Relaxed structures from a DFT study of Ni(CO) adsorbed on Ni/Si-terminated NiSi(111) precovered with 13.0 Si per nm²

They can include metastable forms and reference structures, such as a clean host or a free molecule. Learned potentials proposed many of the starting structures, and made any amorphous part.

A slab (CNi43OSi63), relaxed in rev-vdW-DF2 with the first 51 atoms held:
108
Lattice="12.2077 0 0 -3.6401 9.4845 0 0 0 27.5" pbc="T T F"
Si 10.925 0.632 6
Si 5.643 3.794 6
Si 0.36 6.955 6
Ni 10.224 2.833 6.214
Ni 4.942 5.995 6.214
Ni -0.341 9.156 6.214
Si 5.426 0.475 6.349
Si 0.144 3.637 6.349
Si 7.069 6.798 6.349
Si 1.746 1.488 6.425
Si 8.671 4.65 6.425
Si 3.389 7.811 6.425
Ni 3.874 2.291 6.56
Ni -1.409 5.453 6.56
Ni 5.516 8.614 6.56
Si 8.455 1.331 6.774
Si 3.172 4.492 6.774
Si -2.11 7.654 6.774
Ni 6.365 2.25 7.511
Ni 1.083 5.412 7.511
Ni 8.008 8.573 7.511
Ni -0.119 1.743 7.78
Ni 6.806 4.905 7.78
Ni 1.523 8.066 7.78
Si 9.998 2.662 8.517
Si 4.716 5.824 8.517
Si -0.567 8.985 8.517
Ni 2.372 1.702 8.731
Ni 9.297 4.863 8.731
Ni 4.015 8.025 8.731
Si 6.102 0.357 8.942
Si 4.499 2.505 8.866
Si 0.82 3.518 8.942
Si -0.783 5.667 8.866
Si 7.745 6.68 8.942
Si 6.142 8.828 8.866
Ni 8.229 1.16 9.077
Ni 2.947 4.321 9.077
Ni -2.336 7.483 9.077
Si 0.603 0.2 9.291
Si 7.528 3.361 9.291
Si 2.246 6.522 9.291
Ni 10.721 1.119 10.028
Ni 5.438 4.28 10.028
Ni 0.156 7.441 10.028
Ni 4.236 0.612 10.296
Ni -1.046 3.773 10.296
Ni 5.879 6.934 10.296
Si 2.147 1.531 11.033
Si 9.072 4.692 11.033
Si 3.789 7.854 11.033
Ni 6.689 0.584 11.279
Si 8.834 1.344 11.346
Ni 1.418 3.736 11.258
Ni 8.332 6.902 11.283
Si -1.73 7.664 11.347
Si 3.561 4.5 11.353
Si 5.194 2.392 11.484
Si -0.088 5.544 11.504
Si 6.822 8.711 11.488
Ni 2.03 6.33 11.622
Ni 0.377 0.01 11.66
Si -0.307 2.217 11.737
Ni 7.318 3.178 11.68
Si 6.617 5.39 11.775
Si 1.336 8.543 11.775
Ni 9.802 3.109 12.529
Ni 4.482 6.265 12.536
Ni -0.778 9.439 12.509
Ni 3.315 2.601 12.769
Ni -1.967 5.763 12.8
Ni 4.93 8.919 12.783
Si 1.291 3.315 13.613
Si 6.547 0.215 13.669
Si 8.218 6.546 13.678
Si 9.479 1.17 13.872
Si 4.211 4.339 13.911
Si -1.113 7.545 13.868
Ni 7.414 8.802 13.944
Ni -0.545 1.875 13.971
Ni 5.764 2.479 13.957
Ni 6.402 5.039 14.014
Ni 0.496 5.714 13.971
Ni 1.051 8.271 14.017
Si 1.156 0.291 14.051
Si 8.091 3.388 14.054
Si 2.745 6.617 14.062
Si -1.318 4.148 14.314
Si 5.555 7.319 14.295
Si 3.834 1.032 14.354
Si 1.475 4.503 15.663
Si 6.404 1.396 15.922
Si 8.04 7.783 15.938
Si 10.866 0.652 16.027
Si 0.389 2.377 16.032
Si 7.533 5.439 15.972
Si 2.123 8.55 16.014
Si 8.735 1.773 16.109
Si 5.718 3.777 16.06
Si 0.188 6.999 16.051
Si -1.861 8.266 16.081
Si 3.66 4.947 16.203
Si 4.098 7.245 16.192
Si 2.396 1.043 16.303
Si 9.381 4.029 16.282
Ni -0.611 4.64 16.563
C -0.665 4.989 18.309
O -0.72 5.186 19.443

A slab (CNi43OSi63), relaxed in rev-vdW-DF2 with the first 51 atoms held:
108
Lattice="12.2077 0 0 -3.6401 9.4845 0 0 0 27.5" pbc="T T F"
Si 10.925 0.632 6
Si 5.643 3.794 6
Si 0.36 6.955 6
Ni 10.224 2.833 6.214
Ni 4.942 5.995 6.214
Ni -0.341 9.156 6.214
Si 5.426 0.475 6.349
Si 0.144 3.637 6.349
Si 7.069 6.798 6.349
Si 1.746 1.488 6.425
Si 8.671 4.65 6.425
Si 3.389 7.811 6.425
Ni 3.874 2.291 6.56
Ni -1.409 5.453 6.56
Ni 5.516 8.614 6.56
Si 8.455 1.331 6.774
Si 3.172 4.492 6.774
Si -2.11 7.654 6.774
Ni 6.365 2.25 7.511
Ni 1.083 5.412 7.511
Ni 8.008 8.573 7.511
Ni -0.119 1.743 7.78
Ni 6.806 4.905 7.78
Ni 1.523 8.066 7.78
Si 9.998 2.662 8.517
Si 4.716 5.824 8.517
Si -0.567 8.985 8.517
Ni 2.372 1.702 8.731
Ni 9.297 4.863 8.731
Ni 4.015 8.025 8.731
Si 6.102 0.357 8.942
Si 4.499 2.505 8.866
Si 0.82 3.518 8.942
Si -0.783 5.667 8.866
Si 7.745 6.68 8.942
Si 6.142 8.828 8.866
Ni 8.229 1.16 9.077
Ni 2.947 4.321 9.077
Ni -2.336 7.483 9.077
Si 0.603 0.2 9.291
Si 7.528 3.361 9.291
Si 2.246 6.522 9.291
Ni 10.721 1.119 10.028
Ni 5.438 4.28 10.028
Ni 0.156 7.441 10.028
Ni 4.236 0.612 10.296
Ni -1.046 3.773 10.296
Ni 5.879 6.934 10.296
Si 2.147 1.531 11.033
Si 9.072 4.692 11.033
Si 3.789 7.854 11.033
Ni 6.69 0.567 11.273
Ni 1.417 3.745 11.258
Ni 8.337 6.886 11.26
Si -1.724 7.68 11.341
Si 8.837 1.33 11.357
Si 3.563 4.509 11.355
Si 5.168 2.383 11.481
Si -0.081 5.555 11.466
Si 6.812 8.716 11.478
Ni 0.372 0.018 11.648
Ni 7.295 3.149 11.611
Si -0.302 2.233 11.744
Ni 2.034 6.34 11.659
Si 6.604 5.375 11.819
Si 1.337 8.557 11.799
Ni 9.778 3.122 12.521
Ni 4.506 6.263 12.545
Ni -0.787 9.441 12.525
Ni -1.949 5.764 12.747
Ni 3.282 2.612 12.773
Ni 4.939 8.924 12.835
Si 1.254 3.414 13.642
Si 8.266 6.666 13.598
Si 6.544 0.246 13.693
Si 9.499 1.199 13.866
Ni 5.725 2.48 13.923
Si 7.935 3.33 13.913
Si 4.162 4.335 13.915
Ni 0.493 5.667 13.935
Si -1.086 7.507 13.876
Ni 7.45 8.848 13.886
Si 1.138 0.25 14.04
Ni -0.544 1.895 13.954
Si 2.75 6.562 14.032
Ni 6.357 5.059 14.102
Ni 1.081 8.257 14.065
Si 3.857 1.03 14.328
Si -1.392 4.169 14.32
Si 5.607 7.322 14.336
Si 8.102 5.376 15.595
Si 0.603 2.249 15.901
Si 7.864 7.854 15.935
Si 10.858 0.78 16.024
Si 6.422 1.612 15.966
Si 8.772 2.066 16.026
Si 0.922 4.621 15.96
Si 2.212 8.728 16.03
Si 5.516 3.911 16.092
Si 3.279 4.817 16.143
Si 0.288 7.076 16.078
Si -1.928 8.134 16.066
Si 3.912 7.088 16.16
Si 2.488 0.882 16.295
Ni 6.135 6.307 16.444
Si 9.872 4.15 16.572
C 6.138 6.199 18.223
O 6.167 6.17 19.373

A slab (CNi43OSi63), relaxed in rev-vdW-DF2 with the first 51 atoms held:
108
Lattice="12.2077 0 0 -3.6401 9.4845 0 0 0 27.5" pbc="T T F"
Si 10.925 0.632 6
Si 5.643 3.794 6
Si 0.36 6.955 6
Ni 10.224 2.833 6.214
Ni 4.942 5.995 6.214
Ni -0.341 9.156 6.214
Si 5.426 0.475 6.349
Si 0.144 3.637 6.349
Si 7.069 6.798 6.349
Si 1.746 1.488 6.425
Si 8.671 4.65 6.425
Si 3.389 7.811 6.425
Ni 3.874 2.291 6.56
Ni -1.409 5.453 6.56
Ni 5.516 8.614 6.56
Si 8.455 1.331 6.774
Si 3.172 4.492 6.774
Si -2.11 7.654 6.774
Ni 6.365 2.25 7.511
Ni 1.083 5.412 7.511
Ni 8.008 8.573 7.511
Ni -0.119 1.743 7.78
Ni 6.806 4.905 7.78
Ni 1.523 8.066 7.78
Si 9.998 2.662 8.517
Si 4.716 5.824 8.517
Si -0.567 8.985 8.517
Ni 2.372 1.702 8.731
Ni 9.297 4.863 8.731
Ni 4.015 8.025 8.731
Si 6.102 0.357 8.942
Si 4.499 2.505 8.866
Si 0.82 3.518 8.942
Si -0.783 5.667 8.866
Si 7.745 6.68 8.942
Si 6.142 8.828 8.866
Ni 8.229 1.16 9.077
Ni 2.947 4.321 9.077
Ni -2.336 7.483 9.077
Si 0.603 0.2 9.291
Si 7.528 3.361 9.291
Si 2.246 6.522 9.291
Ni 10.721 1.119 10.028
Ni 5.438 4.28 10.028
Ni 0.156 7.441 10.028
Ni 4.236 0.612 10.296
Ni -1.046 3.773 10.296
Ni 5.879 6.934 10.296
Si 2.147 1.531 11.033
Si 9.072 4.692 11.033
Si 3.789 7.854 11.033
Ni 6.695 0.571 11.258
Si 8.841 1.334 11.35
Ni 1.404 3.74 11.284
Si 3.553 4.501 11.348
Ni 8.338 6.909 11.277
Si -1.726 7.674 11.355
Si 5.192 2.381 11.507
Si -0.116 5.548 11.487
Si 6.835 8.712 11.489
Ni 7.311 3.166 11.633
Ni 2.011 6.324 11.636
Ni 0.39 0.019 11.678
Si -0.309 2.23 11.777
Si 6.626 5.383 11.762
Si 1.336 8.54 11.753
Ni 9.767 3.104 12.529
Ni 4.508 6.284 12.511
Ni -0.76 9.435 12.534
Ni 3.308 2.601 12.8
Ni -1.996 5.771 12.79
Ni 4.954 8.914 12.776
Si 6.576 0.195 13.62
Si 1.282 3.387 13.686
Si 8.187 6.547 13.664
Si 4.213 4.362 13.841
Si 9.486 1.169 13.884
Ni 0.455 5.645 13.931
Si -1.092 7.509 13.898
Si 1.162 0.269 14.048
Ni -0.549 1.896 14.018
Ni 5.802 2.507 14.005
Ni 6.371 5.076 13.995
Si 2.736 6.553 13.957
Ni 1.098 8.201 13.997
Ni 7.424 8.808 13.963
Si 8.051 3.423 14.076
Si 3.951 1.007 14.332
Si -1.412 4.161 14.312
Si 5.501 7.334 14.352
Si 6.566 1.235 15.828
Si 1.121 4.638 15.919
Si 8.073 7.743 15.928
Si 2.362 8.431 15.91
Si 0.526 2.311 16.003
Si 5.485 3.919 16.02
Si 3.426 5.151 15.998
Si 7.444 5.41 15.993
Si 10.929 0.635 16.066
Si 8.817 1.781 16.119
Si 0.357 7.005 16.054
Si -1.791 8.107 16.145
Si 2.393 0.91 16.25
Si 9.38 4.06 16.252
Ni 4.496 1.8 16.535
Si 4.364 7.279 16.51
C 4.538 1.927 18.307
O 4.567 1.98 19.457

A slab (CNi43OSi63), relaxed in rev-vdW-DF2 with the first 51 atoms held:
108
Lattice="12.2077 0 0 -3.6401 9.4845 0 0 0 27.5" pbc="T T F"
Si 10.925 0.632 6
Si 5.643 3.794 6
Si 0.36 6.955 6
Ni 10.224 2.833 6.214
Ni 4.942 5.995 6.214
Ni -0.341 9.156 6.214
Si 5.426 0.475 6.349
Si 0.144 3.637 6.349
Si 7.069 6.798 6.349
Si 1.746 1.488 6.425
Si 8.671 4.65 6.425
Si 3.389 7.811 6.425
Ni 3.874 2.291 6.56
Ni -1.409 5.453 6.56
Ni 5.516 8.614 6.56
Si 8.455 1.331 6.774
Si 3.172 4.492 6.774
Si -2.11 7.654 6.774
Ni 6.365 2.25 7.511
Ni 1.083 5.412 7.511
Ni 8.008 8.573 7.511
Ni -0.119 1.743 7.78
Ni 6.806 4.905 7.78
Ni 1.523 8.066 7.78
Si 9.998 2.662 8.517
Si 4.716 5.824 8.517
Si -0.567 8.985 8.517
Ni 2.372 1.702 8.731
Ni 9.297 4.863 8.731
Ni 4.015 8.025 8.731
Si 6.102 0.357 8.942
Si 4.499 2.505 8.866
Si 0.82 3.518 8.942
Si -0.783 5.667 8.866
Si 7.745 6.68 8.942
Si 6.142 8.828 8.866
Ni 8.229 1.16 9.077
Ni 2.947 4.321 9.077
Ni -2.336 7.483 9.077
Si 0.603 0.2 9.291
Si 7.528 3.361 9.291
Si 2.246 6.522 9.291
Ni 10.721 1.119 10.028
Ni 5.438 4.28 10.028
Ni 0.156 7.441 10.028
Ni 4.236 0.612 10.296
Ni -1.046 3.773 10.296
Ni 5.879 6.934 10.296
Si 2.147 1.531 11.033
Si 9.072 4.692 11.033
Si 3.789 7.854 11.033
Ni 6.701 0.574 11.257
Ni 1.407 3.74 11.283
Si 3.553 4.503 11.348
Ni 8.331 6.906 11.279
Si -1.732 7.667 11.346
Si 8.844 1.338 11.353
Si 5.195 2.383 11.504
Si -0.103 5.549 11.488
Si 6.837 8.715 11.484
Ni 7.313 3.169 11.622
Ni 0.393 0.016 11.679
Ni 2.019 6.333 11.659
Si 1.336 8.54 11.736
Si -0.308 2.228 11.775
Si 6.619 5.383 11.776
Ni 9.765 3.103 12.536
Ni 4.504 6.279 12.509
Ni -0.763 9.432 12.529
Ni 3.317 2.602 12.8
Ni -1.996 5.758 12.784
Ni 4.959 8.924 12.768
Si 6.573 0.15 13.609
Si 1.295 3.385 13.68
Si 8.189 6.539 13.669
Si 9.493 1.178 13.914
Si 4.17 4.385 13.868
Ni 0.489 5.641 13.943
Si -1.087 7.493 13.872
Ni -0.522 1.876 14.014
Ni 5.776 2.552 13.974
Ni 6.333 5.111 14.018
Ni 1.097 8.197 13.97
Ni 7.406 8.803 13.957
Si 1.167 0.225 14.055
Si 8.023 3.456 14.059
Si 2.799 6.615 14.052
Si 3.963 0.986 14.316
Si -1.366 4.158 14.293
Si 5.477 7.357 14.354
Si 6.764 1.337 15.657
Si 1.113 4.621 15.94
Si 8.048 7.722 15.924
Si 0.612 2.276 15.97
Si 7.4 5.393 16.019
Si 0.301 6.976 16.026
Si 2.033 8.699 16.03
Si 11.004 0.615 16.06
Si 5.467 3.839 16.051
Si 3.419 5.109 16.079
Si -1.829 8.101 16.11
Si 8.945 1.78 16.212
Si 9.37 4.08 16.175
Si 2.462 0.87 16.287
Si 4.043 7.369 16.307
Ni 4.68 1.478 16.562
C 4.655 1.805 18.313
O 4.629 1.977 19.452

A slab (CNi43OSi63), relaxed in rev-vdW-DF2 with the first 51 atoms held:
108
Lattice="12.2077 0 0 -3.6401 9.4845 0 0 0 27.5" pbc="T T F"
Si 10.925 0.632 6
Si 5.643 3.794 6
Si 0.36 6.955 6
Ni 10.224 2.833 6.214
Ni 4.942 5.995 6.214
Ni -0.341 9.156 6.214
Si 5.426 0.475 6.349
Si 0.144 3.637 6.349
Si 7.069 6.798 6.349
Si 1.746 1.488 6.425
Si 8.671 4.65 6.425
Si 3.389 7.811 6.425
Ni 3.874 2.291 6.56
Ni -1.409 5.453 6.56
Ni 5.516 8.614 6.56
Si 8.455 1.331 6.774
Si 3.172 4.492 6.774
Si -2.11 7.654 6.774
Ni 6.365 2.25 7.511
Ni 1.083 5.412 7.511
Ni 8.008 8.573 7.511
Ni -0.119 1.743 7.78
Ni 6.806 4.905 7.78
Ni 1.523 8.066 7.78
Si 9.998 2.662 8.517
Si 4.716 5.824 8.517
Si -0.567 8.985 8.517
Ni 2.372 1.702 8.731
Ni 9.297 4.863 8.731
Ni 4.015 8.025 8.731
Si 6.102 0.357 8.942
Si 4.499 2.505 8.866
Si 0.82 3.518 8.942
Si -0.783 5.667 8.866
Si 7.745 6.68 8.942
Si 6.142 8.828 8.866
Ni 8.229 1.16 9.077
Ni 2.947 4.321 9.077
Ni -2.336 7.483 9.077
Si 0.603 0.2 9.291
Si 7.528 3.361 9.291
Si 2.246 6.522 9.291
Ni 10.721 1.119 10.028
Ni 5.438 4.28 10.028
Ni 0.156 7.441 10.028
Ni 4.236 0.612 10.296
Ni -1.046 3.773 10.296
Ni 5.879 6.934 10.296
Si 2.147 1.531 11.033
Si 9.072 4.692 11.033
Si 3.789 7.854 11.033
Ni 6.689 0.584 11.28
Si 8.834 1.344 11.347
Ni 1.418 3.736 11.257
Ni 8.333 6.902 11.283
Si -1.729 7.663 11.348
Si 3.561 4.5 11.353
Si 5.195 2.392 11.484
Si -0.087 5.544 11.504
Si 6.822 8.711 11.488
Ni 2.03 6.33 11.621
Ni 0.377 0.01 11.66
Si -0.307 2.217 11.737
Ni 7.318 3.178 11.68
Si 6.618 5.39 11.774
Si 1.337 8.543 11.775
Ni 9.803 3.109 12.529
Ni 4.482 6.265 12.536
Ni -0.778 9.439 12.509
Ni 3.317 2.6 12.768
Ni -1.966 5.763 12.8
Ni 4.93 8.919 12.783
Si 1.291 3.313 13.61
Si 6.548 0.215 13.669
Si 8.219 6.546 13.678
Si 9.48 1.17 13.871
Si 4.212 4.339 13.912
Si -1.112 7.545 13.868
Ni 7.414 8.802 13.943
Ni -0.545 1.874 13.971
Ni 5.764 2.479 13.956
Ni 6.404 5.038 14.014
Ni 0.496 5.714 13.972
Ni 1.052 8.271 14.018
Si 1.156 0.291 14.051
Si 8.094 3.388 14.055
Si 2.744 6.616 14.062
Si -1.318 4.147 14.316
Si 5.556 7.318 14.294
Si 3.834 1.032 14.353
Si 1.481 4.5 15.658
Si 6.406 1.396 15.922
Si 8.04 7.782 15.938
Si 10.867 0.652 16.027
Si 0.391 2.376 16.03
Si 7.537 5.437 15.971
Si 2.122 8.551 16.015
Si 8.736 1.776 16.109
Si 5.721 3.776 16.06
Si 0.187 6.999 16.051
Si -1.861 8.266 16.081
Si 3.663 4.945 16.206
Si 4.096 7.244 16.188
Si 2.398 1.042 16.304
Si 9.387 4.03 16.288
Ni -0.602 4.637 16.563
C -0.615 4.967 18.314
O -0.631 5.144 19.452
